Relaxed crystal structures

HoMoSiB2 (P21/m), relaxed in r2SCAN:
{"group": "P2_1/m", "cell": {"a": 5.556, "b": 3.262, "c": 7.423, "beta": 105}, "sites": [["Ho", "2e", 0.163, 0.25, 0.2358], ["Mo", "2e", 0.3203, 0.25, 0.697], ["Si", "2e", 0.6602, 0.25, 0.0287], ["B", "2e", 0.5876, 0.25, 0.5036], ["B", "2e", 0.9169, 0.25, 0.509]]}

Mo5SiB2 (I4/mcm), relaxed in r2SCAN:
{"group": "I4/mcm", "cell": {"a": 6.025, "c": 11.084}, "sites": [["Mo", "4c", 0, 0, 0], ["Mo", "16l", 0.1646, 0.6646, 0.139], ["Si", "4a", 0, 0, 0.25], ["B", "8h", 0.3793, 0.8793, 0]]}

MoB2 (R-3m), relaxed in r2SCAN:
{"group": "R-3m", "cell": {"a": 3.012, "c": 20.897}, "sites": [["Mo", "6c", 0, 0, 0.0756], ["B", "6c", 0, 0, 0.332], ["B", "6c", 0, 0, 0.1815]]}

Mo8B4H (P-42m), relaxed in r2SCAN:
{"group": "P-42m", "cell": {"a": 5.577, "c": 4.768}, "sites": [["Mo", "4n", 0.1755, 0.1755, 0.2556], ["Mo", "4n", 0.3329, 0.3329, 0.7499], ["B", "2e", 0.5, 0, 0], ["B", "2f", 0.5, 0, 0.5], ["H", "1a", 0, 0, 0]]}

Mo2B (I4/mcm), relaxed in r2SCAN:
{"group": "I4/mcm", "cell": {"a": 5.541, "c": 4.747}, "sites": [["Mo", "8h", 0.1697, 0.6697, 0], ["B", "4a", 0, 0, 0.25]]}

WMoB2 (I41md), relaxed in r2SCAN:
{"group": "I4_1md", "cell": {"a": 3.122, "c": 16.921}, "sites": [["Mo", "4a", 0, 0, 0.178], ["W", "4a", 0, 0, 0.572], ["B", "4a", 0, 0, 0.0313], ["B", "4a", 0, 0, 0.7195]]}

Ti3B6H (R3), relaxed in r2SCAN:
{"group": "R3", "cell": {"a": 5.293, "c": 9.731}, "sites": [["Ti", "9b", 0.3394, 0.0002, 0], ["B", "9b", 0.6632, -0.0001, 0.1696], ["B", "3a", 0, 0, 0.1693], ["B", "3a", 0, 0, 0.5001], ["B", "3a", 0, 0, 0.8293], ["H", "3a", 0, 0, 0.0251]]}

TiMo2B6 (R-3m), relaxed in r2SCAN:
{"group": "R-3m", "cell": {"a": 5.254, "c": 9.789}, "sites": [["Ti", "3a", 0, 0, 0], ["Mo", "6c", 0, 0, 0.3226], ["B", "18g", 0.3305, 0, 0.5]]}

TiTaMoB6 (R3m), relaxed in r2SCAN:
{"group": "R3m", "cell": {"a": 5.292, "c": 9.774}, "sites": [["Ti", "3a", 0, 0, 0], ["Mo", "3a", 0, 0, 0.3351], ["Ta", "3a", 0, 0, 0.6709], ["B", "18c", 0.3344, 0.0001, 0.5023]]}

TiNbMoB6 (P-6m2), relaxed in r2SCAN:
{"group": "P-6m2", "cell": {"a": 5.308, "c": 3.249}, "sites": [["Ti", "1a", 0, 0, 0], ["Nb", "1c", "1/3", "2/3", 0], ["Mo", "1e", "2/3", "1/3", 0], ["B", "6m", 0.3311, 0.001, 0.5]]}

TiNbMoB6 (P-6m2), relaxed in PBEsol:
{"group": "P-6m2", "cell": {"a": 5.303, "c": 3.207}, "sites": [["Ti", "1a", 0, 0, 0], ["Nb", "1c", "1/3", "2/3", 0], ["Mo", "1e", "2/3", "1/3", 0], ["B", "6m", 0.331, 0.0009, 0.5]]}

HfMoB4 (Immm), relaxed in r2SCAN:
{"group": "Immm", "cell": {"a": 3.1, "b": 5.33, "c": 6.736}, "sites": [["Hf", "2a", 0, 0, 0], ["Mo", "2c", 0.5, 0.5, 0], ["B", "8l", 0, 0.3343, 0.2503]]}

Nb2MoB6 (P6/mmm), relaxed in r2SCAN:
{"group": "P6/mmm", "cell": {"a": 5.313, "c": 3.345}, "sites": [["Nb", "2c", "1/3", "2/3", 0], ["Mo", "1a", 0, 0, 0], ["B", "6k", 0.3316, 0, 0.5]]}

Hf2MoB6 (P6/mmm), relaxed in PBEsol:
{"group": "P6/mmm", "cell": {"a": 5.35, "c": 3.39}, "sites": [["Hf", "2c", "1/3", "2/3", 0], ["Mo", "1a", 0, 0, 0], ["B", "6k", 0.3308, 0, 0.5]]}

TiNbMoB6 (Cm), relaxed in r2SCAN:
{"group": "Cm", "cell": {"a": 8.387, "b": 3.066, "c": 6.222, "beta": 97.7}, "sites": [["Ti", "2a", 0, 0, 0], ["Mo", "2a", 0.3346, 0, 0.3347], ["Nb", "2a", 0.6665, 0, 0.6633], ["B", "2a", 0.9466, 0, 0.6148], ["B", "2a", 0.6073, 0, 0.2707], ["B", "2a", 0.2795, 0, 0.9472], ["B", "2a", 0.0534, 0, 0.3824], ["B", "2a", 0.3933, 0, 0.7294], ["B", "2a", 0.7208, 0, 0.0542]]}

TiNbMoB6 (R3m), relaxed in r2SCAN:
{"group": "R3m", "cell": {"a": 3.031, "c": 31.054}, "sites": [["Ti", "3a", 0, 0, 0], ["Nb", "3a", 0, 0, 0.1058], ["Mo", "3a", 0, 0, 0.8978], ["B", "3a", 0, 0, 0.1794], ["B", "3a", 0, 0, 0.8272], ["B", "3a", 0, 0, 0.7185], ["B", "3a", 0, 0, 0.3854], ["B", "3a", 0, 0, 0.6162], ["B", "3a", 0, 0, 0.2821]]}
